Relaxed structures: I4/mmm Ca4Bi2O(001) on P-3m1 ZrSe2(0001)

5 cells of Ca4Bi2O(001) on 9 of ZrSe2(0001), with [1-10] along [1-100]; the film is strained by +2.3% and −1.5% in the plane and +0.0% along its normal. The learned potential PET-MAD placed the film on the substrate, for up to three pairs of terminations. DFT then relaxed up to 6 Å on each side of the interface, with the rest of the substrate held and the rest of the film rigid, and the same atoms of each slab alone.

The interface (30 Bi, 60 Ca, 15 O, 72 Se and 36 Zr atoms), relaxed in r2SCAN+rVV10:
213
Lattice="0 6.5747 0 -17.0815 -3.2873 0 0 0 60.48" pbc="T T F"
Se -15.182 -2.192 7.103
Se -11.386 -2.192 7.103
Se -13.284 1.095 7.103
Se -9.488 1.095 7.103
Se -5.692 1.095 7.103
Se -1.897 1.095 7.103
Se -7.59 4.383 7.103
Se -3.794 4.383 7.103
Se 0.001 4.383 7.103
Zr -15.189 -0.009 8.666
Zr -11.393 -0.009 8.666
Zr -7.597 -0.009 8.666
Zr -3.801 -0.009 8.666
Zr -13.291 3.279 8.666
Zr -9.495 3.279 8.666
Zr -5.699 3.279 8.666
Zr -1.903 3.279 8.666
Zr -0.005 6.566 8.666
Se -13.287 -1.094 10.223
Se -9.491 -1.094 10.223
Se -5.695 -1.095 10.223
Se -15.185 2.193 10.223
Se -11.389 2.193 10.223
Se -7.593 2.193 10.223
Se -3.797 2.193 10.223
Se -0.002 2.193 10.223
Se -1.899 5.48 10.223
Se -15.184 -2.192 13.242
Se -11.388 -2.192 13.242
Se -13.286 1.096 13.242
Se -9.49 1.096 13.242
Se -5.694 1.096 13.242
Se -1.898 1.096 13.242
Se -7.592 4.383 13.242
Se -3.796 4.383 13.242
Se 0 4.383 13.242
Zr -15.184 0 14.809
Zr -11.388 0 14.809
Zr -7.592 0 14.809
Zr -3.796 0 14.809
Zr 0 0 14.809
Zr -13.286 3.287 14.809
Zr -9.49 3.287 14.809
Zr -5.694 3.287 14.809
Zr -1.898 3.287 14.809
Se -13.286 -1.096 16.377
Se -9.49 -1.096 16.377
Se -5.694 -1.096 16.377
Se -15.184 2.192 16.377
Se -11.388 2.192 16.377
Se -7.592 2.192 16.377
Se -3.796 2.192 16.377
Se 0 2.192 16.377
Se -1.898 5.479 16.377
Se -15.184 -2.192 19.434
Se -11.388 -2.192 19.434
Se -13.286 1.096 19.434
Se -9.49 1.096 19.434
Se -5.694 1.096 19.434
Se -1.898 1.096 19.434
Se -7.592 4.383 19.434
Se -3.796 4.383 19.434
Se 0 4.383 19.434
Zr -15.184 0 21.002
Zr -11.388 0 21.002
Zr -7.592 0 21.002
Zr -3.796 0 21.002
Zr 0 0 21.002
Zr -13.286 3.287 21.002
Zr -9.49 3.287 21.002
Zr -5.694 3.287 21.002
Zr -1.898 3.287 21.002
Se -13.286 -1.096 22.569
Se -9.49 -1.096 22.569
Se -5.694 -1.096 22.569
Se -15.184 2.192 22.569
Se -11.388 2.192 22.569
Se -7.592 2.192 22.569
Se -3.796 2.192 22.569
Se 0 2.192 22.569
Se -1.898 5.479 22.569
Se -15.182 -2.211 25.586
Se -17.075 1.084 25.584
Se -13.287 1.074 25.585
Se -9.488 1.095 25.584
Se -5.689 1.078 25.584
Se -1.894 1.095 25.586
Se -11.385 4.378 25.582
Se -7.583 4.364 25.584
Se -3.798 4.366 25.583
Zr -15.182 -0.02 27.138
Zr -11.387 -0.008 27.125
Zr -7.59 -0.013 27.131
Zr -3.79 -0.014 27.131
Zr -17.079 3.275 27.132
Zr -13.279 3.271 27.134
Zr -9.484 3.281 27.122
Zr -5.689 3.267 27.137
Zr -1.896 3.281 27.117
Se -9.495 -1.109 28.746
Se -5.694 5.477 28.743
Se -1.893 5.453 28.737
Se -13.29 -1.107 28.767
Se -15.172 2.185 28.752
Se -11.372 2.181 28.76
Se -7.582 2.179 28.778
Se -3.787 2.179 28.788
Se -0.01 2.179 28.783
Ca -2.058 0.678 31.106
Ca -15.715 0.468 31.178
Ca -8.856 0.597 31.164
Ca -5.47 3.708 31.151
Ca -12.322 3.828 31.184
Bi -15.715 -2.756 32.076
Bi -12.312 0.544 32.075
Bi -5.473 0.523 32.075
Bi -8.882 3.841 32.071
Bi -2.057 3.861 32.07
Ca -14.013 -1.104 34.382
Ca -10.595 -1.097 34.367
Ca -7.178 -1.105 34.367
Ca -14.014 2.182 34.373
Ca -10.595 2.19 34.373
Ca -7.179 2.185 34.383
Ca -3.762 2.188 34.383
Ca -0.351 2.19 34.38
Ca -3.763 5.476 34.36
Ca -0.35 5.478 34.362
O -15.723 0.541 34.667
O -8.889 0.544 34.666
O -2.056 0.548 34.675
O -12.303 3.83 34.664
O -5.471 3.827 34.674
Bi -15.72 -2.744 36.673
Bi -12.304 0.543 36.673
Bi -5.471 0.543 36.673
Bi -8.888 3.831 36.673
Bi -2.055 3.831 36.673
Ca -15.722 0.542 37.046
Ca -8.889 0.542 37.046
Ca -2.057 0.542 37.046
Ca -12.306 3.829 37.046
Ca -5.473 3.829 37.046
Ca -15.723 -2.744 39.907
Ca -12.307 0.543 39.907
Ca -5.475 0.543 39.907
Ca -8.891 3.83 39.907
Ca -2.058 3.83 39.907
Bi -15.724 0.544 40.281
Bi -8.891 0.544 40.281
Bi -2.059 0.543 40.281
Bi -12.308 3.831 40.281
Bi -5.475 3.831 40.281
O -15.723 -2.743 42.595
Ca -14.014 -1.1 42.595
Ca -10.598 -1.1 42.594
Ca -7.181 -1.1 42.595
O -12.306 0.545 42.595
O -5.474 0.544 42.595
Ca -14.014 2.187 42.594
Ca -10.598 2.187 42.595
Ca -7.182 2.187 42.594
Ca -3.765 2.187 42.595
Ca -0.349 2.187 42.594
O -8.89 3.832 42.595
O -2.057 3.832 42.595
Ca -3.765 5.475 42.594
Ca -0.349 5.474 42.595
Bi -15.72 0.543 44.909
Bi -8.888 0.543 44.909
Bi -2.055 0.543 44.909
Bi -12.304 3.831 44.909
Bi -5.471 3.831 44.909
Ca -15.722 -2.745 45.282
Ca -12.306 0.542 45.282
Ca -5.473 0.542 45.282
Ca -8.889 3.829 45.282
Ca -2.057 3.829 45.282
Ca -15.723 0.543 48.143
Ca -8.891 0.543 48.143
Ca -2.058 0.543 48.143
Ca -12.307 3.83 48.143
Ca -5.475 3.83 48.143
Bi -15.724 -2.744 48.517
Bi -12.308 0.544 48.517
Bi -5.475 0.543 48.517
Bi -8.891 3.831 48.517
Bi -2.059 3.831 48.517
Ca -14.015 -1.102 50.828
Ca -10.599 -1.101 50.829
Ca -7.183 -1.102 50.828
Ca -14.015 2.186 50.829
Ca -10.599 2.185 50.828
Ca -7.182 2.186 50.829
Ca -3.766 2.185 50.828
Ca -0.35 2.186 50.829
Ca -3.766 5.473 50.829
Ca -0.35 5.473 50.828
O -15.723 0.543 50.894
O -8.89 0.542 50.894
O -2.058 0.543 50.894
O -12.307 3.83 50.894
O -5.474 3.83 50.894
Bi -15.724 -2.744 53.206
Bi -12.307 0.543 53.206
Bi -5.475 0.543 53.206
Bi -8.891 3.83 53.206
Bi -2.058 3.83 53.206
Ca -15.72 0.542 53.345
Ca -8.888 0.542 53.345
Ca -2.055 0.542 53.345
Ca -12.304 3.829 53.345
Ca -5.471 3.829 53.345

The strained slab of I4/mmm Ca4Bi2O(001) alone (30 Bi, 60 Ca and 15 O atoms), relaxed in r2SCAN+rVV10:
105
Lattice="0 6.5747 0 -17.0815 -3.2873 0 0 0 34.56" pbc="T T F"
Ca -15.724 0.537 6.512
Ca -8.893 0.538 6.511
Ca -2.059 0.538 6.512
Ca -12.308 3.824 6.512
Ca -5.475 3.824 6.511
Bi -15.726 -2.75 6.689
Bi -12.309 0.537 6.689
Bi -5.477 0.538 6.688
Bi -8.893 3.825 6.688
Bi -2.06 3.825 6.689
Ca -14.016 -1.106 9.035
Ca -10.601 -1.106 9.034
Ca -7.186 -1.107 9.033
O -15.725 0.537 8.978
O -8.893 0.537 8.979
O -2.06 0.538 8.978
Ca -14.018 2.181 9.034
Ca -10.6 2.182 9.035
Ca -7.184 2.18 9.034
Ca -3.767 2.182 9.035
Ca -0.351 2.18 9.034
O -12.309 3.825 8.979
O -5.476 3.825 8.977
Ca -3.77 5.469 9.034
Ca -0.353 5.468 9.034
Bi -15.725 -2.749 11.365
Bi -12.309 0.538 11.365
Bi -5.476 0.538 11.365
Bi -8.892 3.826 11.365
Bi -2.06 3.825 11.365
Ca -15.726 0.537 11.738
Ca -8.894 0.537 11.738
Ca -2.061 0.537 11.738
Ca -12.31 3.824 11.738
Ca -5.477 3.824 11.738
Ca -15.728 -2.75 14.599
Ca -12.312 0.538 14.599
Ca -5.479 0.538 14.599
Ca -8.895 3.825 14.599
Ca -2.063 3.825 14.599
Bi -15.728 0.538 14.973
Bi -8.896 0.538 14.973
Bi -2.063 0.538 14.973
Bi -12.312 3.826 14.973
Bi -5.479 3.826 14.973
O -15.727 -2.748 17.286
Ca -14.018 -1.106 17.287
Ca -10.602 -1.105 17.286
Ca -7.186 -1.106 17.287
O -12.311 0.539 17.286
O -5.478 0.539 17.286
Ca -14.019 2.182 17.286
Ca -10.602 2.182 17.287
Ca -7.186 2.182 17.286
Ca -3.769 2.182 17.287
Ca -0.353 2.182 17.286
O -8.894 3.827 17.286
O -2.062 3.827 17.286
Ca -3.77 5.469 17.286
Ca -0.353 5.469 17.287
Bi -15.725 0.538 19.601
Bi -8.892 0.538 19.601
Bi -2.06 0.538 19.601
Bi -12.309 3.826 19.601
Bi -5.476 3.825 19.601
Ca -15.726 -2.751 19.974
Ca -12.31 0.537 19.974
Ca -5.477 0.537 19.974
Ca -8.894 3.824 19.974
Ca -2.061 3.824 19.974
Ca -15.728 0.538 22.835
Ca -8.895 0.538 22.835
Ca -2.063 0.538 22.835
Ca -12.312 3.825 22.835
Ca -5.479 3.825 22.835
Bi -15.728 -2.749 23.209
Bi -12.312 0.538 23.209
Bi -5.479 0.538 23.209
Bi -8.896 3.826 23.209
Bi -2.063 3.826 23.209
Ca -14.02 -1.107 25.52
Ca -10.603 -1.107 25.521
Ca -7.187 -1.107 25.52
Ca -14.019 2.181 25.521
Ca -10.604 2.18 25.52
Ca -7.187 2.181 25.521
Ca -3.771 2.18 25.52
Ca -0.354 2.181 25.521
Ca -3.771 5.468 25.521
Ca -0.354 5.468 25.52
O -15.727 0.537 25.586
O -8.895 0.537 25.586
O -2.062 0.537 25.586
O -12.311 3.825 25.586
O -5.479 3.825 25.586
Bi -15.728 -2.749 27.897
Bi -12.312 0.538 27.897
Bi -5.479 0.538 27.897
Bi -8.896 3.825 27.897
Bi -2.063 3.825 27.897
Ca -15.725 0.537 28.037
Ca -8.892 0.537 28.037
Ca -2.059 0.537 28.037
Ca -12.308 3.824 28.037
Ca -5.476 3.824 28.037
